Relaxed structures from a DFT study of an adatom of W on free-standing monolayer 2H-MoSe2

They can include metastable forms and reference structures, such as a clean host or a free molecule. Learned potentials proposed many of the starting structures, and made any amorphous part.

A slab (Mo36Se72W, charge +1, net moment 1 μB), relaxed in HSE06:
109
Lattice="19.6876 0 0 -9.8438 17.05 0 0 0 19" pbc="T T F"
Se 0 2.059 7.493
Se 6.577 1.93 7.606
Se 9.844 1.931 7.592
Se 13.111 1.93 7.607
Se 8.212 4.794 7.642
Se 11.476 4.793 7.642
Se -3.278 13.228 7.64
Se 0 13.221 7.607
Se 3.278 13.228 7.64
Se -1.62 16.087 7.572
Se 1.621 16.087 7.572
Se 3.318 1.86 7.671
Se 16.371 1.859 7.671
Se -1.661 4.714 7.677
Se 1.661 4.714 7.676
Se 4.935 4.758 7.66
Se 14.753 4.758 7.661
Se 0 7.539 7.668
Se -3.294 7.565 7.676
Se 3.293 7.566 7.676
Se 6.588 7.624 7.696
Se 9.844 7.649 7.71
Se 13.1 7.624 7.697
Se -4.945 10.418 7.702
Se -1.647 10.382 7.652
Se 1.646 10.381 7.651
Se 4.944 10.418 7.702
Se -8.037 16.018 7.668
Se 8.043 16.017 7.671
Se -4.877 16.087 7.669
Se 4.879 16.086 7.669
Se 8.254 10.5 7.779
Se 11.434 10.5 7.778
Se -6.569 13.263 7.756
Se 6.567 13.261 7.755
Se 9.844 13.403 7.948
Mo 0.005 0.012 8.92
Mo 6.643 0.019 9.243
Mo 9.844 0.006 9.222
Mo 13.046 0.018 9.243
Mo 1.67 2.782 9.295
Mo 14.737 2.85 9.296
Mo 18.019 2.782 9.296
Mo 4.952 2.85 9.295
Mo 8.216 2.871 9.26
Mo 11.472 2.871 9.26
Mo 0 5.642 9.318
Mo 3.292 5.671 9.324
Mo 6.577 5.704 9.316
Mo 9.844 5.717 9.316
Mo 13.112 5.704 9.316
Mo 16.396 5.671 9.325
Mo -4.919 8.518 9.343
Mo -1.639 8.497 9.317
Mo 1.638 8.497 9.316
Mo 4.918 8.518 9.342
Mo 0 11.342 9.285
Mo -3.261 11.351 9.315
Mo 3.26 11.351 9.315
Mo -4.855 14.186 9.339
Mo -1.621 14.199 9.254
Mo 1.62 14.199 9.254
Mo 4.855 14.185 9.339
Mo 8.208 8.564 9.382
Mo 11.479 8.564 9.383
Mo -6.549 11.369 9.394
Mo 6.548 11.368 9.395
Mo -6.462 17.039 9.375
Mo 6.463 17.039 9.374
Mo 9.844 11.442 9.481
Mo -8.029 14.274 9.542
Mo 8.025 14.267 9.542
Se 0.001 1.647 10.875
Se 6.613 1.905 10.918
Se 9.844 1.896 10.893
Se 13.076 1.904 10.918
Se 8.214 4.736 10.949
Se 11.474 4.735 10.949
Se 0 13.254 10.914
Se -4.711 16.12 10.939
Se -1.587 16.106 10.894
Se 1.588 16.106 10.894
Se 4.713 16.119 10.939
Se 3.333 1.915 10.967
Se 16.356 1.914 10.967
Se -1.644 4.678 10.954
Se 1.645 4.678 10.954
Se 4.946 4.734 10.963
Se 14.742 4.733 10.963
Se 0 7.54 10.967
Se -3.27 7.556 10.981
Se 3.269 7.555 10.981
Se 6.556 7.574 10.997
Se 9.844 7.577 11.012
Se 13.131 7.574 10.997
Se -4.872 10.398 11
Se -1.62 10.398 10.957
Se 1.619 10.398 10.957
Se 4.871 10.397 11
Se -3.197 13.248 10.958
Se 3.196 13.248 10.958
W 9.847 16.073 11.02
Se 8.183 10.435 11.071
Se 11.504 10.435 11.072
Se -6.399 13.2 11.08
Se 6.396 13.197 11.083
Se 9.842 13.423 11.203
Se -7.507 15.965 11.507
Se 7.513 15.964 11.499

A slab (Mo36Se72W), relaxed in HSE06:
109
Lattice="19.6876 0 0 -9.8438 17.05 0 0 0 19" pbc="T T F"
Se 0 2.121 7.485
Se 9.844 1.931 7.642
Se -1.618 16.084 7.623
Se 1.619 16.084 7.622
Se 3.326 1.858 7.708
Se 6.58 1.928 7.655
Se 13.109 1.928 7.655
Se 16.363 1.857 7.707
Se -1.666 4.731 7.709
Se 1.667 4.731 7.709
Se 4.94 4.764 7.704
Se 8.214 4.797 7.693
Se 11.475 4.797 7.693
Se 14.749 4.764 7.704
Se 0 7.546 7.709
Se -3.294 7.571 7.722
Se 3.295 7.571 7.722
Se -1.645 10.381 7.7
Se 1.645 10.381 7.701
Se -3.271 13.222 7.692
Se 0 13.217 7.655
Se 3.272 13.222 7.692
Se -8.026 16.005 7.73
Se 8.031 16.005 7.733
Se -4.869 16.077 7.72
Se 4.871 16.076 7.72
Se 6.591 7.631 7.752
Se 13.097 7.631 7.751
Se 9.844 7.657 7.768
Se -4.941 10.416 7.758
Se 4.942 10.416 7.758
Se 8.254 10.514 7.845
Se 11.434 10.514 7.845
Se -6.558 13.252 7.816
Se 6.558 13.251 7.817
Se 9.844 13.448 8.053
Mo 0.004 0.075 8.9
Mo 6.646 0.015 9.293
Mo 9.845 0.006 9.271
Mo 13.043 0.015 9.293
Mo 1.666 2.795 9.314
Mo 18.023 2.794 9.314
Mo 4.951 2.856 9.335
Mo 8.217 2.872 9.309
Mo 11.472 2.872 9.308
Mo 14.738 2.856 9.335
Mo 0 11.339 9.335
Mo -1.614 14.194 9.304
Mo 1.615 14.194 9.304
Mo 0 5.649 9.353
Mo 3.294 5.676 9.366
Mo 6.577 5.707 9.365
Mo 9.844 5.72 9.368
Mo 13.112 5.707 9.365
Mo 16.395 5.676 9.366
Mo -4.913 8.516 9.394
Mo -1.636 8.496 9.363
Mo 1.637 8.496 9.363
Mo 4.914 8.515 9.395
Mo 8.208 8.569 9.44
Mo 11.48 8.569 9.44
Mo -3.253 11.346 9.368
Mo 3.253 11.346 9.368
Mo -4.838 14.173 9.396
Mo 4.839 14.172 9.397
Mo -6.444 17.044 9.417
Mo 6.445 17.044 9.418
Mo -6.534 11.361 9.458
Mo 6.533 11.361 9.459
Mo 9.844 11.453 9.547
Mo -7.967 14.256 9.636
Mo 7.966 14.253 9.638
Se 0.001 1.637 10.883
Se 9.845 1.896 10.94
W 9.845 16.046 10.942
Se -1.585 16.105 10.943
Se 1.587 16.105 10.943
Se 3.324 1.921 10.999
Se 6.607 1.906 10.961
Se 13.082 1.906 10.961
Se 16.365 1.92 10.999
Se -1.641 4.675 10.985
Se 1.642 4.675 10.985
Se 4.943 4.734 11.006
Se 8.213 4.736 10.998
Se 11.476 4.736 10.997
Se 14.746 4.734 11.006
Se 0 7.536 11.011
Se -3.264 7.551 11.029
Se 3.264 7.551 11.029
Se 6.554 7.574 11.048
Se 13.134 7.574 11.048
Se -1.614 10.392 11.008
Se 1.614 10.392 11.008
Se -3.181 13.242 11.012
Se 0 13.25 10.965
Se 3.181 13.242 11.013
Se -4.71 16.118 10.99
Se 4.712 16.118 10.99
Se 9.844 7.58 11.066
Se -4.859 10.387 11.056
Se 4.859 10.386 11.056
Se 8.182 10.44 11.132
Se 11.507 10.44 11.132
Se -6.354 13.177 11.159
Se 6.353 13.175 11.161
Se 9.843 13.436 11.251
Se -7.517 15.959 11.515
Se 7.519 15.957 11.514

A slab (Mo36Se72W, net moment 2 μB), relaxed in HSE06:
109
Lattice="19.6876 0 0 -9.8438 17.05 0 0 0 19" pbc="T T F"
Se 0 2.094 7.478
Se 6.571 1.926 7.612
Se 9.844 1.928 7.596
Se 13.117 1.926 7.612
Se 8.21 4.789 7.642
Se 11.478 4.789 7.642
Se -3.273 13.228 7.642
Se 0 13.221 7.61
Se 3.273 13.228 7.642
Se -1.623 16.086 7.578
Se 1.623 16.086 7.578
Se 3.308 1.852 7.679
Se 16.38 1.852 7.679
Se -1.66 4.726 7.675
Se 1.661 4.725 7.675
Se 4.931 4.755 7.661
Se 14.757 4.755 7.661
Se 0 7.546 7.666
Se -3.29 7.568 7.674
Se 3.29 7.568 7.674
Se 6.584 7.621 7.692
Se 9.844 7.644 7.704
Se 13.104 7.621 7.692
Se -4.935 10.414 7.696
Se -1.644 10.383 7.652
Se 1.644 10.383 7.652
Se 4.936 10.414 7.697
Se -6.546 13.251 7.73
Se 6.546 13.25 7.729
Se -8.067 16.029 7.683
Se 8.067 16.029 7.683
Se -4.887 16.086 7.675
Se 4.888 16.086 7.675
Se 8.244 10.496 7.765
Se 11.444 10.496 7.765
Se 9.844 13.397 7.913
Mo 0 0.072 8.955
Mo 6.637 0.014 9.248
Mo 9.844 0.004 9.226
Mo 13.051 0.014 9.248
Mo 1.659 2.797 9.291
Mo 4.945 2.85 9.297
Mo 14.743 2.849 9.297
Mo 18.029 2.797 9.291
Mo 8.214 2.868 9.261
Mo 11.474 2.868 9.261
Mo 0 5.655 9.317
Mo 3.292 5.677 9.324
Mo 6.574 5.702 9.313
Mo 9.844 5.714 9.312
Mo 13.114 5.702 9.313
Mo 16.396 5.677 9.324
Mo -4.915 8.518 9.339
Mo -1.637 8.5 9.317
Mo 1.637 8.5 9.317
Mo 4.915 8.518 9.339
Mo -3.257 11.349 9.314
Mo 0 11.343 9.288
Mo 3.257 11.349 9.314
Mo -4.852 14.182 9.338
Mo -1.618 14.197 9.258
Mo 1.619 14.197 9.258
Mo 4.853 14.182 9.338
Mo 8.206 8.562 9.372
Mo 11.481 8.562 9.372
Mo -6.537 11.367 9.384
Mo 6.537 11.367 9.384
Mo -6.469 17.031 9.384
Mo 6.469 17.031 9.384
Mo 9.844 11.439 9.455
Mo -8.01 14.229 9.497
Mo 8.011 14.228 9.496
Se 0 1.71 10.916
Se 6.606 1.902 10.918
Se 9.844 1.895 10.894
Se 13.082 1.902 10.918
Se 8.213 4.736 10.946
Se 11.475 4.736 10.946
Se 0 13.253 10.918
Se -4.723 16.113 10.942
Se -1.59 16.104 10.897
Se 1.59 16.104 10.897
Se 4.723 16.113 10.942
Se 3.319 1.914 10.965
Se 16.368 1.914 10.965
Se -1.645 4.688 10.952
Se 1.645 4.688 10.952
Se 4.943 4.733 10.961
Se 14.745 4.733 10.961
Se 0 7.546 10.969
Se -3.27 7.559 10.98
Se 3.27 7.559 10.98
Se 6.557 7.576 10.99
Se 9.844 7.581 11.001
Se 13.131 7.576 10.99
Se -4.872 10.397 10.995
Se -1.619 10.399 10.958
Se 1.619 10.399 10.958
Se 4.873 10.397 10.995
Se -3.198 13.246 10.958
Se 3.198 13.246 10.958
W 9.844 16.114 11.017
Se 8.185 10.439 11.054
Se 11.502 10.439 11.054
Se -6.399 13.198 11.082
Se 6.4 13.199 11.082
Se 9.844 13.419 11.145
Se -7.533 15.962 11.522
Se 7.533 15.962 11.522

A slab (Mo36Se72W, charge -1, net moment 5 μB), relaxed in r2SCAN+rVV10:
109
Lattice="19.822 0 0 -9.911 17.1663 0 0 0 19" pbc="T T F"
Se 3.315 1.913 7.106
Se 6.605 1.906 7.094
Se 9.917 1.907 7.087
Se 13.23 1.907 7.11
Se -1.646 4.742 7.142
Se 1.646 4.744 7.126
Se 4.955 4.766 7.094
Se 8.263 4.77 7.082
Se 11.571 4.769 7.092
Se 14.877 4.76 7.116
Se -3.3 7.623 7.107
Se -0.002 7.615 7.107
Se 3.3 7.628 7.088
Se 6.611 7.634 7.088
Se 9.916 7.636 7.093
Se 13.219 7.632 7.099
Se -4.959 10.496 7.107
Se -1.655 10.488 7.097
Se 1.651 10.489 7.092
Se 4.958 10.494 7.094
Se 8.267 10.503 7.111
Se 11.561 10.503 7.117
Se -6.627 13.369 7.143
Se -3.317 13.356 7.107
Se -0.002 13.35 7.092
Se 3.313 13.356 7.103
Se 6.621 13.361 7.132
Se -4.979 16.218 7.126
Se -1.654 16.209 7.088
Se 1.656 16.212 7.094
Se 4.97 16.218 7.131
Se 0 1.859 7.237
Se 16.537 1.904 7.159
Se 9.918 13.369 7.161
Se -8.3 16.236 7.238
Se 8.289 16.229 7.238
Mo 8.265 2.864 8.741
Mo 11.563 2.862 8.75
Mo 6.613 5.725 8.741
Mo 9.913 5.723 8.743
Mo 4.953 8.582 8.744
Mo 0 11.443 8.749
Mo -0.001 17.164 8.744
Mo 6.62 0 8.752
Mo 16.483 0.015 8.825
Mo 3.32 0.064 8.786
Mo 1.716 2.841 8.785
Mo 4.965 2.866 8.763
Mo 14.863 2.863 8.786
Mo 18.151 2.872 8.841
Mo -3.305 5.728 8.776
Mo -0.001 5.723 8.784
Mo 3.311 5.732 8.751
Mo 13.215 5.725 8.757
Mo -4.953 8.584 8.758
Mo -1.648 8.586 8.759
Mo 1.653 8.583 8.75
Mo 8.26 8.582 8.75
Mo 11.566 8.581 8.757
Mo -6.602 11.439 8.777
Mo -3.299 11.445 8.759
Mo 3.301 11.441 8.751
Mo 6.599 11.434 8.767
Mo 9.912 11.44 8.787
Mo -4.954 14.303 8.785
Mo -1.65 14.305 8.751
Mo 1.648 14.303 8.75
Mo 4.949 14.301 8.781
Mo 8.255 14.267 8.826
Mo 11.564 14.282 8.843
Mo 3.291 17.163 8.766
Mo 9.902 17.161 8.928
Se 6.625 1.911 10.407
Se 9.909 1.907 10.4
Se 13.195 1.908 10.423
Se 1.678 4.779 10.422
Se 4.968 4.781 10.407
Se 8.262 4.769 10.398
Se 11.557 4.769 10.405
Se 14.855 4.78 10.429
Se -3.302 7.642 10.421
Se 0.008 7.642 10.421
Se 3.307 7.634 10.407
Se 6.607 7.626 10.4
Se 9.91 7.623 10.405
Se 13.216 7.629 10.414
Se -4.943 10.484 10.421
Se -1.645 10.494 10.414
Se 1.65 10.489 10.406
Se 4.943 10.476 10.411
Se 8.25 10.472 10.424
Se 11.568 10.474 10.43
Se -0.001 13.349 10.406
Se 3.287 13.341 10.416
Se 6.572 13.311 10.449
Se -3.288 13.351 10.422
Se -4.931 16.228 10.423
Se -1.646 16.212 10.407
Se 1.634 16.208 10.411
Se 4.903 16.202 10.449
Se 3.347 1.932 10.48
Se 16.487 1.921 10.483
Se -1.66 4.811 10.458
Se -6.574 13.321 10.459
Se 9.908 13.318 10.485
Se 8.121 16.133 10.578
Se -0.002 2.058 10.669
Se -8.125 16.135 10.67
W 9.891 17.151 11.918

A slab (Mo36Se72W, charge -1, net moment 3 μB), relaxed in r2SCAN+rVV10:
109
Lattice="19.822 0 0 -9.911 17.1663 0 0 0 19" pbc="T T F"
Se 9.898 1.903 7.232
Se 13.215 1.902 7.233
Se -1.644 4.768 7.239
Se 8.241 4.758 7.234
Se 11.551 4.76 7.214
Se 14.863 4.761 7.215
Se -3.297 7.635 7.197
Se 0.011 7.622 7.228
Se 3.304 7.622 7.236
Se 6.598 7.619 7.232
Se 9.899 7.623 7.214
Se 13.209 7.626 7.2
Se -4.946 10.492 7.197
Se -1.64 10.496 7.209
Se 1.663 10.494 7.224
Se 4.96 10.495 7.231
Se 8.256 10.493 7.234
Se 11.555 10.49 7.216
Se -6.603 13.357 7.239
Se -3.304 13.363 7.227
Se 0.01 13.357 7.224
Se 3.324 13.362 7.241
Se -1.657 16.215 7.236
Se 1.659 16.213 7.231
Se 3.269 1.886 7.336
Se 6.578 1.904 7.266
Se 16.515 1.91 7.252
Se 1.65 4.736 7.287
Se 4.939 4.743 7.266
Se 9.912 13.347 7.253
Se 6.631 13.372 7.262
Se -4.983 16.226 7.286
Se 4.985 16.222 7.262
Se -0.004 1.877 7.377
Se -8.286 16.223 7.376
Se 8.312 16.243 7.361
Mo 13.21 -0.001 8.895
Mo 16.505 0.055 8.934
Mo 8.254 2.857 8.898
Mo 11.555 2.861 8.88
Mo 14.856 2.87 8.897
Mo 18.102 2.894 8.925
Mo -3.317 5.746 8.866
Mo -0.004 5.737 8.91
Mo 3.304 5.737 8.914
Mo 6.602 5.718 8.899
Mo 9.905 5.718 8.875
Mo 13.206 5.723 8.862
Mo -4.953 8.584 8.851
Mo -1.65 8.591 8.865
Mo 1.653 8.591 8.885
Mo 4.954 8.587 8.889
Mo 8.255 8.575 8.881
Mo 11.56 8.574 8.862
Mo -6.593 11.42 8.866
Mo -3.295 11.44 8.865
Mo 0.006 11.447 8.875
Mo 3.308 11.447 8.888
Mo 6.605 11.44 8.896
Mo 9.914 11.43 8.897
Mo 11.558 14.228 8.925
Mo -4.943 14.293 8.91
Mo -1.643 14.301 8.885
Mo 1.657 14.306 8.888
Mo 4.965 14.31 8.914
Mo 8.302 14.266 8.934
Mo -3.289 17.158 8.914
Mo 0.003 17.162 8.888
Mo 0.03 0.017 9.046
Mo 1.655 2.877 9
Mo 4.946 2.855 8.951
Mo -6.589 17.159 8.999
Se 9.914 1.905 10.544
Se 13.199 1.914 10.544
Se 8.264 4.77 10.546
Se 11.561 4.773 10.528
Se 14.853 4.792 10.529
Se -3.312 7.648 10.518
Se 6.608 7.632 10.545
Se 9.915 7.625 10.528
Se 13.217 7.63 10.513
Se -0.009 7.656 10.544
Se -4.942 10.473 10.519
Se -1.649 10.491 10.525
Se 1.651 10.498 10.54
Se 4.953 10.49 10.549
Se 8.258 10.473 10.545
Se 11.577 10.466 10.529
Se -3.283 13.329 10.544
Se 0.007 13.346 10.54
Se 1.651 16.209 10.549
Se 6.624 1.901 10.576
Se 16.478 1.94 10.601
Se -1.697 4.832 10.553
Se 1.658 4.834 10.593
Se 4.958 4.784 10.577
Se 3.304 7.654 10.554
Se -6.574 13.279 10.553
Se 6.61 13.333 10.567
Se 9.92 13.3 10.602
Se 3.303 13.351 10.552
Se -4.893 16.184 10.593
Se -1.629 16.199 10.554
Se 4.941 16.223 10.567
Se 3.311 1.91 10.651
Se -0.078 2.219 10.839
Se -8.027 15.99 10.837
Se 8.193 16.175 10.751
W 0.158 0.091 11.803

A slab (Mo36Se72W, charge -2, net moment 4 μB), relaxed in r2SCAN+rVV10:
109
Lattice="19.822 0 0 -9.911 17.1663 0 0 0 19" pbc="T T F"
Se 3.315 1.912 7.132
Se 6.606 1.904 7.128
Se 9.92 1.904 7.126
Se 4.955 4.765 7.124
Se 8.266 4.767 7.118
Se 11.575 4.765 7.131
Se -3.299 7.624 7.143
Se -0.005 7.618 7.139
Se 3.298 7.632 7.117
Se 6.61 7.633 7.118
Se 9.919 7.633 7.125
Se 13.223 7.629 7.137
Se -4.956 10.496 7.14
Se -1.656 10.49 7.134
Se 1.646 10.491 7.125
Se 4.953 10.494 7.122
Se 8.267 10.501 7.138
Se 11.564 10.501 7.146
Se -0.004 13.35 7.129
Se -3.319 13.356 7.143
Se 3.309 13.356 7.136
Se -1.654 16.206 7.126
Se 1.658 16.209 7.133
Se 13.235 1.904 7.153
Se 16.538 1.893 7.203
Se -1.646 4.735 7.181
Se 1.643 4.751 7.153
Se 14.881 4.755 7.156
Se -6.634 13.375 7.177
Se 6.619 13.366 7.161
Se 9.91 13.358 7.174
Se -4.981 16.215 7.159
Se 4.98 16.218 7.174
Se 0.002 1.854 7.274
Se -8.31 16.242 7.273
Se 8.304 16.236 7.291
Mo 6.619 -0.001 8.786
Mo 3.317 0.073 8.818
Mo 1.726 2.848 8.814
Mo 4.962 2.864 8.794
Mo 8.266 2.862 8.777
Mo 11.564 2.859 8.789
Mo 14.869 2.86 8.828
Mo -3.302 5.731 8.812
Mo 0.001 5.728 8.816
Mo 3.312 5.736 8.779
Mo 6.614 5.724 8.772
Mo 9.915 5.722 8.778
Mo 13.218 5.723 8.795
Mo -4.951 8.586 8.795
Mo -1.648 8.587 8.795
Mo 1.651 8.586 8.782
Mo 4.953 8.583 8.773
Mo 8.26 8.58 8.78
Mo 11.566 8.581 8.79
Mo -6.601 11.439 8.804
Mo -3.3 11.446 8.795
Mo -0.002 11.443 8.785
Mo 3.297 11.441 8.782
Mo 6.595 11.432 8.79
Mo 9.912 11.439 8.814
Mo -4.955 14.305 8.818
Mo -1.652 14.301 8.788
Mo 1.647 14.299 8.788
Mo 4.945 14.297 8.817
Mo 8.27 14.253 8.846
Mo -0.001 17.162 8.782
Mo 3.292 17.158 8.805
Mo 16.488 0.012 8.874
Mo 18.148 2.858 8.873
Mo 11.522 14.279 8.852
Mo 0.006 0.006 8.981
Se 6.62 1.91 10.439
Se 9.908 1.905 10.438
Se 4.966 4.78 10.436
Se 8.261 4.769 10.431
Se 11.559 4.769 10.442
Se 3.307 7.636 10.436
Se 6.606 7.627 10.43
Se 9.909 7.625 10.437
Se 13.216 7.631 10.448
Se 1.65 10.489 10.44
Se 4.944 10.478 10.439
Se 8.25 10.475 10.449
Se -0.003 13.347 10.445
Se -1.649 16.21 10.443
Se 1.635 16.203 10.448
Se 3.341 1.932 10.515
Se 13.2 1.904 10.462
Se 16.495 1.917 10.534
Se -1.655 4.803 10.488
Se 1.683 4.786 10.45
Se 14.861 4.78 10.467
Se -3.301 7.643 10.458
Se 0.008 7.643 10.455
Se -4.947 10.489 10.456
Se -1.647 10.494 10.45
Se 11.568 10.478 10.458
Se -6.6 13.335 10.475
Se 3.286 13.336 10.453
Se 6.578 13.308 10.473
Se 9.903 13.314 10.526
Se -3.295 13.351 10.458
Se -4.937 16.231 10.454
Se 4.903 16.194 10.488
Se 0.041 2.073 10.717
Se 8.071 16.084 10.722
Se -8.127 16.165 10.753
W 19.777 -0.001 11.883

A slab (Mo36Se72W, charge -2, net moment 2 μB), relaxed in r2SCAN+rVV10:
109
Lattice="19.822 0 0 -9.911 17.1663 0 0 0 19" pbc="T T F"
Se 3.303 1.904 7.201
Se 6.597 1.905 7.178
Se 9.912 1.904 7.163
Se 13.228 1.905 7.178
Se 16.523 1.903 7.202
Se -1.642 4.741 7.206
Se 1.644 4.742 7.205
Se 4.95 4.758 7.176
Se 8.258 4.766 7.161
Se 11.567 4.766 7.162
Se 14.875 4.757 7.177
Se -3.298 7.627 7.164
Se 0.001 7.614 7.176
Se 3.299 7.628 7.163
Se 6.606 7.63 7.163
Se 9.912 7.633 7.162
Se 13.218 7.63 7.164
Se -4.953 10.495 7.163
Se -1.65 10.489 7.164
Se 1.651 10.489 7.163
Se 4.954 10.494 7.163
Se 8.264 10.501 7.177
Se 11.56 10.501 7.178
Se 0 13.349 7.162
Se -6.621 13.37 7.195
Se -3.313 13.356 7.173
Se 3.313 13.356 7.173
Se 6.622 13.369 7.196
Se 9.912 13.353 7.2
Se -4.977 16.217 7.198
Se -1.654 16.208 7.163
Se 1.656 16.208 7.163
Se 4.978 16.217 7.199
Se 0.002 1.86 7.314
Se 8.312 16.247 7.327
Se -8.316 16.251 7.334
Mo 8.263 2.861 8.82
Mo 11.561 2.86 8.82
Mo -3.309 5.735 8.829
Mo 3.311 5.736 8.829
Mo 6.61 5.722 8.82
Mo 9.912 5.722 8.815
Mo 13.214 5.722 8.82
Mo -4.95 8.585 8.818
Mo -1.649 8.586 8.824
Mo 1.651 8.586 8.823
Mo 4.951 8.585 8.818
Mo 8.259 8.581 8.82
Mo 11.565 8.581 8.82
Mo -6.595 11.438 8.829
Mo -3.298 11.442 8.822
Mo 0 11.443 8.819
Mo 3.299 11.442 8.822
Mo 6.596 11.436 8.828
Mo -4.951 14.303 8.848
Mo -1.647 14.301 8.821
Mo 1.649 14.3 8.822
Mo 4.951 14.302 8.848
Mo -3.29 17.16 8.83
Mo 0.001 17.16 8.817
Mo 3.291 17.16 8.83
Mo 3.337 0.047 8.882
Mo 16.489 0.043 8.883
Mo 1.711 2.841 8.876
Mo 18.116 2.841 8.877
Mo 4.956 2.862 8.85
Mo 14.868 2.86 8.851
Mo 0.001 5.726 8.854
Mo 9.911 11.443 8.85
Mo 8.286 14.258 8.87
Mo 11.538 14.257 8.871
Mo -0.008 0.031 9.034
Se 6.622 1.906 10.486
Se 9.912 1.903 10.473
Se 13.202 1.905 10.487
Se -1.675 4.79 10.499
Se 1.678 4.79 10.498
Se 4.963 4.781 10.487
Se 8.263 4.769 10.473
Se 11.561 4.769 10.473
Se 14.861 4.78 10.488
Se -3.303 7.641 10.482
Se 0.001 7.642 10.491
Se 3.305 7.641 10.482
Se 6.606 7.63 10.473
Se 9.912 7.627 10.473
Se 13.218 7.63 10.474
Se -4.945 10.485 10.481
Se -1.648 10.492 10.479
Se 1.649 10.491 10.479
Se 4.946 10.484 10.481
Se 8.25 10.479 10.486
Se 11.573 10.479 10.486
Se -6.592 13.324 10.503
Se -3.291 13.344 10.486
Se 0 13.347 10.479
Se 3.292 13.343 10.487
Se 6.593 13.323 10.501
Se -4.916 16.212 10.506
Se -1.64 16.205 10.481
Se 1.641 16.205 10.481
Se 4.917 16.211 10.505
Se 3.334 1.918 10.567
Se 16.492 1.917 10.568
Se 9.912 13.324 10.555
Se 0.004 2.125 10.842
Se -8.085 16.127 10.775
Se 8.084 16.124 10.777
W -0.003 0.021 11.839

A slab (Mo36Se72W, charge -2, net moment 6 μB), relaxed in r2SCAN+rVV10:
109
Lattice="19.822 0 0 -9.911 17.1663 0 0 0 19" pbc="T T F"
Se 3.314 1.912 7.102
Se 6.602 1.906 7.096
Se 9.914 1.905 7.088
Se 13.227 1.907 7.109
Se 16.533 1.907 7.149
Se -1.646 4.743 7.137
Se 1.643 4.743 7.124
Se 4.953 4.763 7.095
Se 8.26 4.768 7.085
Se 11.568 4.767 7.093
Se 14.874 4.76 7.113
Se -3.302 7.623 7.103
Se -0.003 7.614 7.103
Se 3.299 7.626 7.089
Se 6.608 7.632 7.087
Se 9.914 7.633 7.092
Se 13.218 7.63 7.095
Se -4.959 10.494 7.103
Se -1.656 10.488 7.097
Se 1.648 10.488 7.092
Se 4.955 10.491 7.094
Se 8.266 10.5 7.108
Se 11.56 10.5 7.113
Se -0.004 13.349 7.093
Se -6.626 13.368 7.138
Se -3.318 13.356 7.104
Se 3.31 13.355 7.101
Se 6.617 13.36 7.128
Se 9.918 13.363 7.148
Se -4.982 16.217 7.125
Se -1.656 16.209 7.09
Se 1.653 16.211 7.095
Se 4.969 16.216 7.129
Se -0.001 1.857 7.238
Se -8.303 16.236 7.238
Se 8.287 16.228 7.24
Mo 9.907 0 8.744
Mo 8.264 2.861 8.741
Mo 11.56 2.859 8.748
Mo 3.308 5.729 8.75
Mo 6.61 5.725 8.74
Mo 9.911 5.721 8.741
Mo 1.649 8.58 8.748
Mo 4.954 8.579 8.742
Mo 8.257 8.58 8.747
Mo -0.003 11.442 8.747
Mo 3.298 11.443 8.748
Mo -1.655 14.303 8.749
Mo 1.649 14.3 8.749
Mo 6.615 -0.001 8.751
Mo 16.479 0.028 8.818
Mo 3.318 0.068 8.783
Mo 1.719 2.84 8.783
Mo 4.959 2.862 8.762
Mo 14.864 2.862 8.78
Mo 18.141 2.87 8.833
Mo -3.306 5.727 8.77
Mo -0.002 5.725 8.779
Mo 13.214 5.727 8.753
Mo -4.956 8.582 8.753
Mo -1.648 8.582 8.755
Mo 11.567 8.579 8.752
Mo -6.604 11.438 8.77
Mo -3.302 11.447 8.755
Mo 6.6 11.433 8.762
Mo 9.911 11.441 8.78
Mo -4.954 14.3 8.78
Mo 4.946 14.299 8.777
Mo 8.264 14.255 8.817
Mo 11.557 14.274 8.832
Mo 3.291 17.164 8.763
Mo 9.902 17.16 8.933
Se 6.621 1.91 10.404
Se 9.908 1.906 10.399
Se 13.196 1.908 10.417
Se -1.662 4.81 10.448
Se 1.673 4.78 10.418
Se 4.965 4.778 10.403
Se 8.26 4.768 10.395
Se 11.557 4.769 10.4
Se 14.855 4.779 10.421
Se -3.305 7.641 10.413
Se 0.005 7.64 10.417
Se 3.305 7.632 10.402
Se 6.605 7.626 10.398
Se 9.909 7.623 10.399
Se 13.215 7.629 10.408
Se -4.946 10.482 10.413
Se -1.649 10.492 10.407
Se 1.648 10.488 10.401
Se 4.943 10.476 10.404
Se 8.251 10.472 10.416
Se 11.566 10.474 10.421
Se -6.577 13.32 10.448
Se -3.292 13.349 10.418
Se -0.004 13.348 10.402
Se 3.286 13.341 10.413
Se 6.573 13.311 10.44
Se -4.936 16.225 10.418
Se -1.648 16.211 10.404
Se 1.634 16.208 10.406
Se 4.905 16.201 10.441
Se 3.345 1.931 10.478
Se 16.484 1.924 10.479
Se 9.909 13.312 10.478
Se 8.125 16.132 10.559
Se -0.006 2.063 10.653
Se -8.133 16.129 10.651
W 9.889 17.156 11.915
